Relaxed surfaces of SeGe4 (Immm)

Miller indices refer to the conventional cell with roughly a = 31.7 Å, b = 4.0 Å, c = 7.8 Å. A slab's termination, or an adsorbate's site, needn't be the most stable one. Unless it was free, the lattice is the bulk crystal's, which may come from another functional.

A (100) slab (32 Ge and 8 Se atoms), relaxed in r2SCAN with the first 20 atoms held:
40
Lattice="7.8103 0 0 0 8.1073 0 0 0 28.4245" pbc="T T F"
Ge 3.905 2.027 11.248
Ge 3.905 6.081 11.248
Ge 0 2.027 11.348
Ge 0 6.081 11.348
Ge 3.905 0 12.653
Ge 3.905 4.054 12.653
Ge 0 0 12.752
Ge 0 4.054 12.752
Ge 1.99 0 14.154
Ge 5.82 0 14.154
Ge 1.99 4.054 14.154
Ge 5.82 4.054 14.154
Ge 2.025 2.027 15.556
Ge 5.785 2.027 15.556
Ge 2.025 6.081 15.556
Ge 5.785 6.081 15.556
Ge 0 2.027 16.99
Ge 0 6.081 16.99
Se 3.905 2.027 17.051
Se 3.905 6.081 17.051
Ge 3.905 0.543 6.739
Se 0.002 3.949 6.982
Se -0.001 8.092 6.982
Ge 3.906 2.985 7.454
Ge 1.97 0.057 8.357
Ge 5.84 0.056 8.358
Ge 1.878 4.022 8.462
Ge 5.934 4.021 8.461
Ge 1.942 6.121 9.803
Ge 5.868 6.119 9.803
Ge 1.898 1.989 9.884
Ge 5.912 1.988 9.884
Ge 0.031 4.058 18.384
Ge 7.782 8.091 18.392
Se 1.824 0.145 19.864
Se 6.071 3.519 19.876
Se 1.787 4.044 19.984
Se 6.093 7.771 20.021
Ge 0.145 2.671 21.101
Ge 0.113 7.997 21.618
